Relaxed structures: Fd-3m NdPt2(110) on Fm-3m TaN(100)

2 cells of NdPt2(110) on 9 of TaN(100), with [1-12] along [011]; the film is strained by +4.2% and −1.8% in the plane and −0.6% along its normal. The learned potential PET-MAD placed the film on the substrate, for up to three pairs of terminations. DFT then relaxed up to 6 Å on each side of the interface, with the rest of the substrate held and the rest of the film rigid, and the same atoms of each slab alone.

The interface (54 N, 20 Nd, 40 Pt and 54 Ta atoms), relaxed in r2SCAN+rVV10:
168
Lattice="-9.3095 0 0 -3.1032 -9.3095 0 0 0 40.32" pbc="T T F"
N -9.587 -6.307 7.173
N -6.484 -6.307 7.173
N -3.381 -6.307 7.173
N -9.587 -3.204 7.173
N -6.484 -3.204 7.173
N -3.381 -3.204 7.173
N -6.484 -0.101 7.173
N -3.381 -0.101 7.173
N -0.277 -0.101 7.173
Ta -11.14 -7.862 7.534
Ta -8.037 -7.862 7.534
Ta -4.934 -7.862 7.534
Ta -8.037 -4.759 7.534
Ta -4.934 -4.759 7.534
Ta -1.831 -4.759 7.534
Ta -8.037 -1.655 7.534
Ta -4.934 -1.655 7.534
Ta -1.831 -1.655 7.534
Ta -9.547 -6.285 9.459
Ta -6.444 -6.285 9.459
Ta -3.341 -6.285 9.459
Ta -9.547 -3.182 9.459
Ta -6.444 -3.182 9.459
Ta -3.341 -3.182 9.459
Ta -6.444 -0.079 9.459
Ta -3.341 -0.079 9.459
Ta -0.238 -0.079 9.459
N -11.098 -7.833 9.71
N -7.995 -7.833 9.71
N -4.892 -7.833 9.71
N -7.995 -4.73 9.71
N -4.892 -4.73 9.71
N -1.789 -4.73 9.71
N -7.995 -1.627 9.71
N -4.892 -1.627 9.71
N -1.789 -1.627 9.71
N -9.61 -6.299 11.714
N -6.507 -6.299 11.714
N -3.404 -6.299 11.714
N -9.61 -3.196 11.714
N -6.507 -3.196 11.714
N -3.404 -3.196 11.714
N -6.507 -0.093 11.714
N -3.404 -0.093 11.714
N -0.301 -0.093 11.714
Ta -11.154 -7.848 11.925
Ta -8.05 -7.848 11.925
Ta -4.947 -7.848 11.925
Ta -8.05 -4.745 11.925
Ta -4.947 -4.745 11.925
Ta -1.844 -4.745 11.925
Ta -8.05 -1.641 11.925
Ta -4.947 -1.641 11.925
Ta -1.844 -1.641 11.925
Ta -3.411 -6.389 13.942
Ta -6.306 -6.339 13.91
Ta -9.451 -6.096 13.927
Ta -6.36 -3.116 13.913
Ta -3.265 -3.129 13.914
Ta -6.418 -0.138 13.934
Ta -3.374 -0.129 13.935
Ta -0.078 -0.024 13.941
N -10.943 -7.723 14.026
Ta -9.52 -3.303 13.952
N -7.993 -7.81 14.121
N -1.876 -4.789 14.092
N -7.785 -4.709 14.112
N -1.67 -1.598 14.118
N -4.885 -7.992 14.179
N -4.825 -4.704 14.17
N -7.994 -1.705 14.192
N -4.847 -1.644 14.249
N -9.559 -6.133 16.094
Ta -10.941 -7.831 16.176
N -3.339 -6.438 16.176
N -6.373 -6.332 16.161
N -9.611 -3.254 16.222
N -6.392 -3.243 16.161
N -3.269 -3.131 16.175
N -6.423 -0.163 16.237
N -3.463 -0.068 16.191
N -0.079 -0.092 16.185
Ta -8.101 -7.764 16.331
Ta -1.936 -4.816 16.296
Ta -7.949 -4.734 16.309
Ta -1.77 -1.555 16.336
Ta -4.864 -7.977 16.36
Ta -4.81 -4.749 16.421
Ta -8.004 -1.74 16.449
Ta -4.902 -1.702 16.498
N -11.107 -7.862 18.266
Ta -9.526 -6.431 18.326
Ta -6.503 -6.337 18.289
Ta -3.189 -0.167 18.328
Ta -3.4 -6.282 18.401
N -1.695 -4.789 18.367
Ta -9.378 -3.096 18.413
Ta -0.232 -0.017 18.376
N -7.865 -7.926 18.542
N -8.021 -4.803 18.476
Ta -3.397 -3.333 18.497
Ta -6.374 -3.116 18.519
N -1.708 -1.712 18.546
Ta -6.399 -0.134 18.454
N -4.972 -7.839 18.614
N -7.987 -1.478 18.716
N -5.005 -4.801 18.75
N -4.779 -1.617 18.814
Pt -8.848 -7.893 20.66
Pt -4.041 -7.905 20.663
Pt -2.609 -3.342 20.893
Pt -7.198 -3.204 20.896
Nd -5.038 -5.029 21.366
Nd -4.733 -1.464 21.369
Nd -11.029 -6.118 21.704
Nd -8.066 -0.417 21.704
Pt -6.449 -7.91 22.005
Pt -8.034 -5.594 22.123
Pt -9.559 -3.257 22.102
Pt -1.758 -0.908 22.102
Pt -8.826 -8.007 23.301
Pt -4.062 -7.798 23.294
Pt -7.24 -3.283 23.472
Pt -2.559 -3.181 23.476
Nd -6.367 -6.17 24.582
Nd -3.426 -0.32 24.582
Pt -11.105 -7.905 24.693
Pt -3.322 -5.555 24.714
Nd -9.568 -5.009 24.699
Pt -4.901 -3.249 24.737
Nd -9.545 -1.482 24.7
Pt -6.467 -0.934 24.722
Pt -8.782 -7.9 26.055
Pt -4.124 -7.897 26.052
Pt -7.227 -3.243 26.052
Pt -2.575 -3.245 26.055
Pt -6.453 -7.899 27.411
Nd -11.106 -6.19 27.414
Pt -8.007 -5.57 27.414
Nd -4.905 -4.953 27.413
Pt -9.556 -3.245 27.411
Nd -4.899 -1.535 27.414
Pt -1.8 -0.915 27.414
Nd -8.008 -0.298 27.413
Pt -8.795 -7.924 28.805
Pt -4.108 -7.877 28.804
Pt -2.588 -3.269 28.805
Pt -7.211 -3.222 28.804
Nd -6.39 -6.182 30.061
Nd -9.614 -4.97 30.061
Nd -9.494 -1.527 30.061
Nd -3.408 -0.315 30.061
Pt -11.108 -7.907 30.191
Pt -3.34 -5.574 30.244
Pt -4.902 -3.253 30.191
Pt -6.444 -0.92 30.244
Pt -9.023 -8.074 31.883
Pt -3.893 -7.729 31.867
Pt -2.816 -3.42 31.883
Pt -6.997 -3.075 31.867
Pt -6.456 -7.896 32.529
Pt -8.011 -5.572 32.478
Pt -9.559 -3.242 32.529
Pt -1.805 -0.917 32.478
Nd -10.944 -6.067 33.003
Nd -5.082 -5.061 33.002
Nd -4.738 -1.412 33.003
Nd -8.185 -0.406 33.002

The strained slab of Fd-3m NdPt2(110) alone (20 Nd and 40 Pt atoms), relaxed in r2SCAN+rVV10:
60
Lattice="-9.3095 0 0 -3.1032 -9.3095 0 0 0 25.92" pbc="T T F"
Pt -4.068 -8.02 7.05
Nd -5.238 -5.42 7.013
Pt -7.173 -3.363 7.049
Nd -8.338 -0.763 7.031
Pt -9.138 -8.417 7.202
Pt -2.936 -3.766 7.201
Nd -11.167 -6.406 8.187
Nd -4.958 -1.755 8.186
Pt -6.52 -7.997 8.354
Pt -8.034 -5.622 8.44
Pt -9.625 -3.345 8.354
Pt -1.83 -0.969 8.442
Pt -8.787 -7.912 9.721
Pt -4.162 -7.859 9.661
Pt -2.581 -3.259 9.721
Pt -7.266 -3.203 9.661
Nd -6.33 -6.062 10.805
Nd -9.437 -1.411 10.809
Pt -11.111 -7.879 11.033
Nd -9.56 -4.939 10.996
Pt -4.904 -3.223 11.034
Nd -3.356 -0.281 10.996
Pt -3.309 -5.54 11.063
Pt -6.414 -0.885 11.061
Pt -8.787 -7.856 12.349
Pt -4.129 -7.854 12.347
Pt -7.232 -3.199 12.347
Pt -2.58 -3.201 12.349
Pt -6.458 -7.855 13.705
Nd -11.111 -6.146 13.708
Pt -8.012 -5.526 13.708
Nd -4.909 -4.909 13.707
Pt -9.561 -3.201 13.705
Nd -4.904 -1.491 13.708
Pt -1.805 -0.871 13.708
Nd -8.013 -0.254 13.707
Pt -8.799 -7.88 15.099
Pt -4.113 -7.833 15.099
Pt -7.216 -3.178 15.099
Pt -2.593 -3.225 15.099
Nd -6.395 -6.138 16.356
Nd -9.619 -4.926 16.355
Nd -9.498 -1.483 16.356
Nd -3.412 -0.271 16.355
Pt -11.113 -7.864 16.485
Pt -3.345 -5.53 16.539
Pt -4.906 -3.209 16.485
Pt -6.448 -0.876 16.539
Pt -9.027 -8.031 18.177
Pt -3.898 -7.685 18.162
Pt -2.821 -3.376 18.177
Pt -7.001 -3.031 18.162
Pt -6.461 -7.852 18.823
Pt -8.016 -5.528 18.772
Pt -9.564 -3.198 18.823
Pt -1.81 -0.873 18.772
Nd -10.949 -6.023 19.297
Nd -5.086 -5.017 19.296
Nd -4.742 -1.368 19.297
Nd -8.19 -0.362 19.296

The interface (54 N, 20 Nd, 40 Pt and 54 Ta atoms), relaxed in r2SCAN+rVV10:
168
Lattice="-9.3095 0 0 -3.1032 -9.3095 0 0 0 40.32" pbc="T T F"
N -9.587 -6.307 6.907
N -6.484 -6.307 6.907
N -3.381 -6.307 6.907
N -9.587 -3.204 6.907
N -6.484 -3.204 6.907
N -3.381 -3.204 6.907
N -6.484 -0.101 6.907
N -3.381 -0.101 6.907
N -0.277 -0.101 6.907
Ta -11.14 -7.862 7.269
Ta -8.037 -7.862 7.269
Ta -4.934 -7.862 7.269
Ta -8.037 -4.759 7.269
Ta -4.934 -4.759 7.269
Ta -1.831 -4.759 7.269
Ta -8.037 -1.655 7.269
Ta -4.934 -1.655 7.269
Ta -1.831 -1.655 7.269
Ta -9.547 -6.285 9.194
Ta -6.444 -6.285 9.194
Ta -3.341 -6.285 9.194
Ta -9.547 -3.182 9.194
Ta -6.444 -3.182 9.194
Ta -3.341 -3.182 9.194
Ta -6.444 -0.079 9.194
Ta -3.341 -0.079 9.194
Ta -0.238 -0.079 9.194
N -11.098 -7.833 9.445
N -7.995 -7.833 9.445
N -4.892 -7.833 9.445
N -7.995 -4.73 9.445
N -4.892 -4.73 9.445
N -1.789 -4.73 9.445
N -7.995 -1.627 9.445
N -4.892 -1.627 9.445
N -1.789 -1.627 9.445
N -9.61 -6.299 11.449
N -6.507 -6.299 11.449
N -3.404 -6.299 11.449
N -9.61 -3.196 11.449
N -6.507 -3.196 11.449
N -3.404 -3.196 11.449
N -6.507 -0.093 11.449
N -3.404 -0.093 11.449
N -0.301 -0.093 11.449
Ta -11.154 -7.848 11.66
Ta -8.05 -7.848 11.66
Ta -4.947 -7.848 11.66
Ta -8.05 -4.745 11.66
Ta -4.947 -4.745 11.66
Ta -1.844 -4.745 11.66
Ta -8.05 -1.641 11.66
Ta -4.947 -1.641 11.66
Ta -1.844 -1.641 11.66
Ta -6.332 -9.224 13.649
Ta -3.323 -9.224 13.64
Ta -6.506 -6.276 13.643
Ta -9.466 -6.129 13.64
Ta -3.244 -6.291 13.671
N -4.885 -4.729 13.734
Ta -9.6 -3.318 13.654
Ta -3.326 -3.063 13.661
Ta -6.344 -3.013 13.686
N -8.135 -1.672 13.706
Ta -6.464 -0.123 13.758
N -8.044 -7.818 13.926
N -10.96 -7.745 13.856
N -7.867 -4.602 13.902
N -1.714 -1.557 13.897
N -4.736 -1.43 13.862
N -4.851 -7.671 13.957
N -1.859 -4.715 13.975
Ta -4.872 -4.466 15.81
Ta -7.909 -1.476 15.767
N -3.262 -9.249 15.898
N -9.526 -6.212 15.898
N -6.371 -6.154 15.925
N -6.585 -3.176 15.945
N -9.476 -3.14 15.909
N -9.448 -9.302 16.018
N -3.356 -6.226 15.99
N -3.242 -3.045 15.985
N -3.345 -0.05 15.957
Ta -10.957 -7.747 16.057
Ta -4.923 -1.643 16.062
Ta -4.891 -7.785 16.165
Ta -7.947 -7.729 16.178
Ta -8.049 -4.765 16.16
Ta -1.799 -4.692 16.211
Ta -1.703 -1.534 16.154
N -4.873 -4.642 17.886
N -7.908 -1.533 17.874
Ta -6.344 -6.351 18.103
Ta -9.585 -2.995 18.084
Ta -6.321 -2.923 18.109
Ta -0.341 -0.093 18.053
N -11.161 -7.808 18.18
Ta -9.671 -6.232 18.215
Ta -3.185 -6.089 18.244
N -7.953 -4.58 18.247
Ta -3.224 -3.245 18.186
Ta -3.402 -0.044 18.158
Ta -9.416 -9.23 18.252
N -4.772 -1.582 18.254
N -4.779 -7.784 18.394
N -7.958 -7.657 18.48
N -1.637 -4.59 18.518
N -1.901 -1.573 18.488
Pt -5.154 -4.886 19.961
Pt -8.174 -1.262 19.974
Nd -4.294 -7.883 20.889
Nd -7.776 -4.023 20.85
Nd -7.647 -7.313 21.007
Pt -2.72 -5.44 21.047
Pt -10.5 -7.696 21.088
Nd -1.458 -2.144 21.149
Pt -5.796 -0.663 21.072
Pt -4.245 -2.858 21.38
Pt -3.495 -0.419 22.341
Pt -9.813 -5.339 22.425
Pt -5.1 -5.313 22.48
Pt -8.204 -0.688 22.461
Nd -6 -2.441 23.727
Nd -9.024 -8.309 23.813
Pt -5.864 -7.589 23.849
Nd -2.786 -7.043 23.784
Pt -7.448 -5.331 23.771
Pt -9.06 -2.995 23.782
Pt -1.22 -0.594 23.79
Nd -2.809 -3.599 23.856
Pt -5.119 -5.28 25.149
Pt -8.219 -0.666 25.145
Pt -3.565 -0.668 25.116
Pt -9.734 -5.33 25.17
Nd -4.335 -8.255 26.486
Pt -10.545 -7.635 26.485
Nd -7.443 -7.018 26.485
Pt -2.785 -5.31 26.483
Nd -7.438 -3.6 26.486
Pt -4.339 -2.98 26.485
Nd -1.237 -2.363 26.485
Pt -5.888 -0.655 26.483
Pt -5.144 -5.333 27.813
Pt -8.247 -0.678 27.813
Pt -9.772 -5.315 27.915
Pt -3.566 -0.66 27.915
Nd -8.87 -8.227 29.217
Nd -2.811 -7.049 29.187
Nd -2.663 -3.572 29.217
Nd -5.914 -2.395 29.187
Pt -5.841 -7.656 29.293
Pt -7.448 -5.361 29.268
Pt -8.944 -3.001 29.293
Pt -1.242 -0.706 29.268
Pt -5.085 -5.292 30.497
Pt -8.188 -0.637 30.497
Pt -9.486 -5.095 31.007
Pt -3.28 -0.441 31.007
Pt -10.522 -7.57 31.65
Pt -4.316 -2.916 31.65
Pt -2.724 -5.273 31.757
Pt -5.827 -0.618 31.757
Nd -4.107 -8.146 32.31
Nd -7.629 -7.181 32.315
Nd -7.21 -3.491 32.31
Nd -1.423 -2.527 32.315
Pt -5.341 -5.609 33.081
Pt -8.444 -0.954 33.081

The strained slab of Fd-3m NdPt2(110) alone (20 Nd and 40 Pt atoms), relaxed in r2SCAN+rVV10:
60
Lattice="-9.3095 0 0 -3.1032 -9.3095 0 0 0 26.88" pbc="T T F"
Pt -5.459 -6.094 6.909
Pt -8.562 -1.44 6.909
Nd -4.234 -8.657 7.91
Nd -7.338 -4.001 7.909
Nd -7.602 -7.591 7.978
Nd -1.397 -2.937 7.976
Pt -2.827 -5.825 8.261
Pt -5.93 -1.17 8.262
Pt -10.587 -8.107 8.381
Pt -4.382 -3.453 8.381
Pt -9.653 -5.623 9.107
Pt -3.447 -0.97 9.108
Pt -5.162 -5.829 9.475
Pt -8.265 -1.173 9.475
Pt -7.518 -5.864 10.719
Pt -1.311 -1.209 10.719
Nd -9.014 -8.774 10.807
Pt -5.916 -8.156 10.753
Nd -2.852 -7.546 10.813
Nd -2.807 -4.118 10.807
Pt -9.018 -3.501 10.753
Nd -5.955 -2.892 10.813
Pt -9.844 -5.842 12.068
Pt -5.209 -5.819 12.118
Pt -8.312 -1.164 12.118
Pt -3.637 -1.188 12.068
Pt -2.864 -5.822 13.45
Pt -5.967 -1.167 13.45
Nd -4.414 -8.767 13.452
Pt -10.624 -8.147 13.452
Nd -7.522 -7.53 13.452
Nd -7.517 -4.112 13.452
Pt -4.418 -3.492 13.452
Nd -1.316 -2.875 13.452
Pt -5.222 -5.845 14.78
Pt -8.325 -1.19 14.78
Pt -9.851 -5.827 14.882
Pt -3.645 -1.173 14.882
Nd -8.949 -8.739 16.184
Nd -2.889 -7.561 16.154
Pt -7.527 -5.873 16.234
Nd -2.742 -4.084 16.184
Nd -5.993 -2.907 16.154
Pt -1.321 -1.218 16.234
Pt -5.92 -8.168 16.259
Pt -9.023 -3.513 16.259
Pt -5.164 -5.804 17.464
Pt -8.267 -1.149 17.464
Pt -9.565 -5.607 17.974
Pt -3.358 -0.953 17.974
Pt -10.601 -8.083 18.617
Pt -4.395 -3.428 18.617
Pt -2.803 -5.785 18.724
Pt -5.906 -1.13 18.724
Nd -4.186 -8.658 19.277
Nd -7.708 -7.693 19.282
Nd -7.289 -4.003 19.277
Nd -1.502 -3.039 19.282
Pt -5.42 -6.121 20.048
Pt -8.523 -1.466 20.048

The interface (54 N, 20 Nd, 40 Pt and 54 Ta atoms), relaxed in r2SCAN+rVV10:
168
Lattice="-9.3095 0 0 -3.1032 -9.3095 0 0 0 40.32" pbc="T T F"
N -9.587 -6.307 7.144
N -6.484 -6.307 7.144
N -3.381 -6.307 7.144
N -9.587 -3.204 7.144
N -6.484 -3.204 7.144
N -3.381 -3.204 7.144
N -6.484 -0.101 7.144
N -3.381 -0.101 7.144
N -0.277 -0.101 7.144
Ta -11.14 -7.862 7.505
Ta -8.037 -7.862 7.505
Ta -4.934 -7.862 7.505
Ta -8.037 -4.759 7.505
Ta -4.934 -4.759 7.505
Ta -1.831 -4.759 7.505
Ta -8.037 -1.655 7.505
Ta -4.934 -1.655 7.505
Ta -1.831 -1.655 7.505
Ta -9.547 -6.285 9.43
Ta -6.444 -6.285 9.43
Ta -3.341 -6.285 9.43
Ta -9.547 -3.182 9.43
Ta -6.444 -3.182 9.43
Ta -3.341 -3.182 9.43
Ta -6.444 -0.079 9.43
Ta -3.341 -0.079 9.43
Ta -0.238 -0.079 9.43
N -11.098 -7.833 9.681
N -7.995 -7.833 9.681
N -4.892 -7.833 9.681
N -7.995 -4.73 9.681
N -4.892 -4.73 9.681
N -1.789 -4.73 9.681
N -7.995 -1.627 9.681
N -4.892 -1.627 9.681
N -1.789 -1.627 9.681
N -9.61 -6.299 11.685
N -6.507 -6.299 11.685
N -3.404 -6.299 11.685
N -9.61 -3.196 11.685
N -6.507 -3.196 11.685
N -3.404 -3.196 11.685
N -6.507 -0.093 11.685
N -3.404 -0.093 11.685
N -0.301 -0.093 11.685
Ta -11.154 -7.848 11.896
Ta -8.05 -7.848 11.896
Ta -4.947 -7.848 11.896
Ta -8.05 -4.745 11.896
Ta -4.947 -4.745 11.896
Ta -1.844 -4.745 11.896
Ta -8.05 -1.641 11.896
Ta -4.947 -1.641 11.896
Ta -1.844 -1.641 11.896
Ta -3.219 -9.269 13.874
Ta -9.488 -9.23 13.898
Ta -9.502 -6.316 13.947
Ta -3.301 -6.263 13.874
Ta -6.307 -6.12 13.873
Ta -6.388 -3.242 13.908
Ta -9.361 -3.115 13.854
Ta -3.275 -3.016 13.929
Ta -3.268 -0.182 13.941
N -7.784 -7.768 13.979
N -1.72 -4.664 14.025
N -1.563 -1.567 14.045
N -4.881 -7.813 14.122
N -4.962 -1.58 14.127
N -7.868 -1.537 14.144
N -11.067 -7.743 14.218
N -7.964 -4.756 14.18
N -4.728 -4.63 14.165
N -9.586 -9.267 16.142
Ta -7.996 -7.855 16.086
N -6.44 -6.311 16.15
N -3.228 -6.171 16.138
N -6.392 -3.178 16.138
N -9.37 -3.062 16.108
N -0.291 -0.074 16.145
N -9.571 -6.284 16.228
Ta -1.708 -4.544 16.201
N -3.468 -3.207 16.169
Ta -1.815 -1.734 16.189
N -3.23 -0.008 16.21
Ta -4.89 -1.508 16.346
Ta -4.801 -7.721 16.405
Ta -7.998 -4.752 16.411
Ta -4.873 -4.83 16.409
Ta -7.935 -1.502 16.402
Ta -11.194 -7.82 16.474
N -7.938 -7.785 18.227
N -1.83 -4.738 18.337
Ta -9.614 -3.296 18.3
Ta -6.427 -3.072 18.264
Ta -3.243 -2.975 18.332
N -1.664 -1.556 18.299
Ta -3.236 -6.277 18.383
Ta -6.594 -6.114 18.402
Ta -6.214 -0.108 18.38
Ta -0.159 -0.103 18.377
N -4.95 -7.8 18.509
Ta -9.438 -6.169 18.532
Ta -3.363 -0.153 18.464
N -10.932 -7.837 18.602
N -4.812 -4.649 18.561
N -4.871 -1.701 18.638
N -7.958 -4.525 18.716
N -7.981 -1.636 18.667
Pt -7.95 -8.034 20.87
Nd -10.966 -8.37 21.009
Nd -4.929 -7.59 20.957
Nd -4.807 -4.045 20.953
Pt -1.741 -3.371 21.045
Nd -8.037 -2.692 20.989
Pt -3.306 -1.067 20.972
Pt -9.49 -5.657 21.054
Pt -2.641 -5.766 22.04
Pt -0.871 -0.915 22.022
Pt -7.08 -5.707 22.088
Pt -5.687 -1.054 22.105
Nd -6.444 -8.676 23.598
Pt -3.306 -8.009 23.626
Nd -9.46 -7.359 23.639
Pt -4.851 -5.694 23.593
Pt -6.412 -3.358 23.557
Nd -3.303 -2.773 23.627
Pt -7.955 -1.005 23.576
Nd -9.502 -3.929 23.664
Pt -2.491 -5.659 24.847
Pt -0.999 -1.053 24.844
Pt -7.189 -5.678 24.872
Pt -5.628 -1.045 24.884
Nd -11.055 -8.631 26.239
Pt -7.956 -8.011 26.239
Nd -4.854 -7.395 26.239
Pt -9.506 -5.686 26.236
Nd -4.849 -3.976 26.239
Pt -1.75 -3.357 26.239
Nd -7.957 -2.74 26.239
Pt -3.299 -1.031 26.236
Pt -7.18 -5.686 27.6
Pt -2.522 -5.684 27.598
Pt -5.625 -1.03 27.598
Pt -0.973 -1.032 27.6
Nd -6.326 -8.573 29.039
Pt -3.298 -8.013 28.983
Nd -9.585 -7.447 29.035
Pt -4.851 -5.686 28.961
Nd -9.429 -3.919 29.039
Pt -6.401 -3.358 28.983
Nd -3.379 -2.793 29.035
Pt -7.954 -1.032 28.961
Pt -7.162 -5.679 30.284
Pt -2.54 -5.699 30.288
Pt -5.643 -1.045 30.288
Pt -0.956 -1.024 30.284
Pt -7.965 -8.011 31.563
Pt -9.51 -5.68 31.634
Pt -1.758 -3.356 31.563
Pt -3.303 -1.025 31.634
Nd -10.874 -8.474 32.353
Nd -5.066 -7.534 32.375
Nd -4.668 -3.819 32.353
Nd -8.169 -2.88 32.375
Pt -2.707 -5.844 32.887
Pt -7.019 -5.506 32.885
Pt -5.81 -1.19 32.887
Pt -0.812 -0.851 32.885

The strained slab of Fd-3m NdPt2(110) alone (20 Nd and 40 Pt atoms), relaxed in r2SCAN+rVV10:
60
Lattice="-9.3095 0 0 -3.1032 -9.3095 0 0 0 25.6" pbc="T T F"
Nd -10.987 -8.454 6.939
Nd -5.061 -7.401 6.94
Nd -4.781 -3.799 6.94
Nd -8.164 -2.746 6.94
Pt -9.575 -5.599 7.203
Pt -3.369 -0.944 7.203
Pt -8.025 -7.927 7.294
Pt -1.819 -3.273 7.294
Pt -2.755 -5.745 8.001
Pt -7.086 -5.457 8.001
Pt -5.858 -1.091 8.001
Pt -0.879 -0.802 8.001
Pt -3.367 -7.929 9.568
Pt -4.92 -5.603 9.567
Pt -6.47 -3.274 9.568
Pt -8.023 -0.949 9.567
Nd -6.459 -8.565 9.681
Nd -9.587 -7.293 9.68
Nd -9.562 -3.911 9.681
Nd -3.381 -2.638 9.681
Pt -7.236 -5.607 10.901
Pt -2.603 -5.595 10.9
Pt -1.03 -0.952 10.901
Pt -5.706 -0.94 10.9
Nd -11.123 -8.547 12.271
Pt -8.024 -7.928 12.271
Nd -4.922 -7.311 12.27
Pt -9.574 -5.603 12.268
Nd -4.917 -3.893 12.271
Pt -1.818 -3.273 12.271
Nd -8.025 -2.656 12.27
Pt -3.367 -0.948 12.268
Pt -7.248 -5.603 13.632
Pt -2.59 -5.601 13.629
Pt -5.693 -0.946 13.629
Pt -1.042 -0.948 13.632
Pt -3.366 -7.93 15.015
Pt -4.919 -5.603 14.992
Pt -6.469 -3.275 15.015
Pt -8.022 -0.948 14.992
Nd -6.394 -8.49 15.071
Nd -9.653 -7.364 15.067
Nd -9.497 -3.835 15.071
Nd -3.447 -2.709 15.067
Pt -7.23 -5.595 16.316
Pt -2.608 -5.616 16.319
Pt -5.711 -0.961 16.319
Pt -1.024 -0.941 16.316
Pt -8.033 -7.927 17.595
Pt -1.826 -3.272 17.595
Pt -9.578 -5.596 17.666
Pt -3.372 -0.941 17.666
Nd -10.942 -8.39 18.385
Nd -5.134 -7.451 18.406
Nd -4.736 -3.735 18.385
Nd -8.237 -2.796 18.406
Pt -2.775 -5.761 18.919
Pt -7.087 -5.422 18.916
Pt -5.878 -1.106 18.919
Pt -0.881 -0.768 18.916
